Relaxed structures: CaCu8As4

Films of CaCu8As4 with (101) faces were cut to different thicknesses. Each has the bulk's composition, and bare surfaces. Indices refer to the conventional cell of the ordered crystal (I4/m). The in-plane lattice was held at the bulk's, and all atoms relaxed.

CaCu8As4 (I4/m), relaxed in PBEsol:
{"group": "I4/m", "cell": {"a": 10.168, "c": 3.801}, "sites": [["As", "8h", 0.0601, 0.2381, 0.5], ["Ca", "2a", 0, 0, 0], ["Cu", "8h", 0.0309, 0.6254, 0], ["Cu", "8h", 0.1858, 0.7025, 0.5]]}

The (101) surface of CaCu8As4 (I4/m), 3.6 Å film, relaxed in r2SCAN:
13
Lattice="7.5075 -0.0001 0 -0.4902 7.4909 0 0 0 16.1318" pbc="T T F"
As 5.088 5.385 6.569
Cu 1.276 3.172 7.027
As 7.068 1.468 7.085
Cu 6.362 3.697 7.283
Cu 3.765 3.619 7.454
Cu 4.9 7.421 7.584
Ca 0.49 6.573 8.066
Cu 3.588 5.724 8.547
Cu 5.213 2.035 8.678
Cu 2.616 1.957 8.849
As 1.91 4.186 9.047
Cu 0.195 2.482 9.105
As 3.89 0.269 9.563

The (101) surface of CaCu8As4 (I4/m), 3.6 Å film, relaxed in PBEsol:
13
Lattice="7.4381 0.0001 0 -0.4855 7.422 0 0 0 16.1318" pbc="T T F"
As 5.032 5.358 6.554
Cu 1.259 3.161 7.01
As 6.991 1.479 7.089
Cu 3.734 3.564 7.419
Cu 6.316 3.72 7.354
Cu 4.815 7.388 7.57
Ca 0.486 6.512 8.066
Cu 3.594 5.637 8.562
Cu 5.161 2.038 8.713
Cu 2.579 1.883 8.778
As 1.904 4.123 9.043
Cu 0.198 2.442 9.122
As 3.863 0.244 9.577

The (101) surface of CaCu8As4 (I4/m), 7.1 Å film, relaxed in r2SCAN:
26
Lattice="7.5075 -0.0001 0 -0.4902 7.4909 0 0 0 19.6919" pbc="T T F"
As 5.529 5.372 6.589
As 5.997 1.771 6.825
Cu 4.276 3.471 6.828
Cu 0.609 2.431 7.56
Cu 4.781 7.242 7.789
Ca 0.405 6.189 7.949
As 2.429 3.611 8.277
Cu 6.172 3.729 8.424
Cu 4.275 1.836 8.748
Cu 4.304 5.172 9
Cu 6.713 1.321 9.197
As 2.879 7.108 9.278
Cu 1.86 1.39 9.598
Cu 0.59 3.346 10.094
As 6.589 5.119 10.414
Cu 3.245 3.415 10.495
Cu 5.164 7.055 10.692
Cu 5.683 2.9 10.944
Cu 3.786 1.007 11.268
As 0.021 1.125 11.415
Ca 1.556 6.038 11.743
Cu 4.687 4.985 11.903
Cu 1.842 2.305 12.132
Cu 5.682 1.265 12.864
As 3.961 2.966 12.866
As 3.939 6.855 13.102

The (101) surface of CaCu8As4 (I4/m), 7.1 Å film, relaxed in PBEsol:
26
Lattice="7.4381 0.0001 0 -0.4855 7.422 0 0 0 19.6919" pbc="T T F"
As 5.412 5.285 6.618
As 5.949 1.729 6.821
Cu 4.194 3.369 6.867
Cu 0.642 2.369 7.534
Cu 4.734 7.166 7.829
Ca 0.324 6.22 7.962
As 2.362 3.663 8.298
Cu 6.167 3.691 8.401
Cu 4.257 1.825 8.812
Cu 4.308 5.085 9.049
Cu 6.686 1.307 9.19
As 2.836 7.009 9.28
Cu 1.85 1.381 9.565
Cu 0.578 3.311 10.127
As 6.545 5.106 10.412
Cu 3.181 3.385 10.502
Cu 5.073 7.03 10.643
Cu 5.609 2.868 10.88
Cu 3.7 1.002 11.291
As 0.066 1.03 11.394
Ca 1.619 5.894 11.73
Cu 4.646 4.949 11.863
Cu 1.786 2.324 12.158
Cu 5.672 1.324 12.825
As 3.917 2.964 12.871
As 3.969 6.83 13.074

The (101) surface of CaCu8As4 (I4/m), 10.7 Å film, relaxed in r2SCAN:
39
Lattice="7.5075 -0.0001 0 -0.4902 7.4909 0 0 0 23.2521" pbc="T T F"
As 5.343 5.722 6.381
As 6.861 1.922 6.781
Cu 3.547 4.232 6.811
Cu 1.547 2.627 7.086
Cu 5.3 0.361 7.568
Cu 5.829 3.779 7.783
Ca 0.158 6.753 8.028
Cu 3.706 2.229 8.329
Cu 4.46 5.655 8.659
As 2.183 4.145 8.753
Cu 0.078 2.58 9.08
As 3.595 0.061 9.375
Cu 5.554 1.53 9.845
As 6.394 4.681 10.04
Cu 4.165 3.78 10.37
Cu 2.085 2.407 10.523
As 0.193 0.635 10.675
Cu 4.932 6.638 10.891
Cu 7.099 2.849 11.568
Ca 1.47 5.654 11.626
Cu 3.839 0.969 11.684
Cu 5.516 4.671 12.361
As 3.239 3.183 12.577
Cu 1.346 1.412 12.729
Cu 6.774 0.039 12.882
As 4.054 6.627 13.212
Cu 5.385 2.288 13.407
As -0.164 3.757 13.878
Cu 3.353 1.238 14.173
As 0.757 7.164 14.5
Cu 5.988 5.654 14.593
Cu 7.232 1.589 14.923
Ca 2.783 4.556 15.224
Cu 5.11 0.039 15.469
Cu 5.638 3.457 15.684
Cu 1.884 1.191 16.166
Cu 6.902 7.077 16.441
As 4.077 1.896 16.471
As 5.105 5.587 16.871

The (101) surface of CaCu8As4 (I4/m), 10.7 Å film, relaxed in PBEsol:
39
Lattice="7.4381 0.0001 0 -0.4855 7.422 0 0 0 23.2521" pbc="T T F"
As 5.32 5.927 6.436
As 6.955 1.958 6.666
Cu 3.584 4.324 6.876
Cu 1.662 2.59 7.383
Cu 5.984 3.916 7.564
Cu 5.51 0.555 7.907
Ca 0.334 6.723 7.996
Cu 3.949 2.438 8.44
Cu 4.504 5.679 8.696
As 2.258 4.289 8.858
Cu -0.124 2.397 9.033
As 3.547 0.22 9.364
As 6.407 4.628 9.946
Cu 5.405 1.619 10.328
Cu 2.098 2.382 10.426
Cu 4.118 3.939 10.486
As 0.208 0.586 10.651
Cu 4.695 6.543 10.956
Cu -0.145 2.92 11.476
Ca 1.457 5.603 11.626
Cu 3.544 0.863 11.776
Cu 5.657 4.662 12.296
As 3.191 3.197 12.601
Cu 1.301 1.401 12.826
Cu 6.234 7.266 12.766
Cu 5.432 2.164 12.924
As 3.945 6.577 13.306
As -0.148 3.563 13.888
Cu 3.523 1.386 14.219
As 0.656 6.916 14.394
Cu 5.848 5.526 14.556
Cu 6.888 1.345 14.812
Cu 5.328 3.228 15.345
Ca 2.58 4.482 15.256
Cu 4.368 7.289 15.688
Cu 1.738 1.193 15.869
Cu 6.768 6.881 16.376
As 3.882 1.825 16.586
As 5.032 5.278 16.816
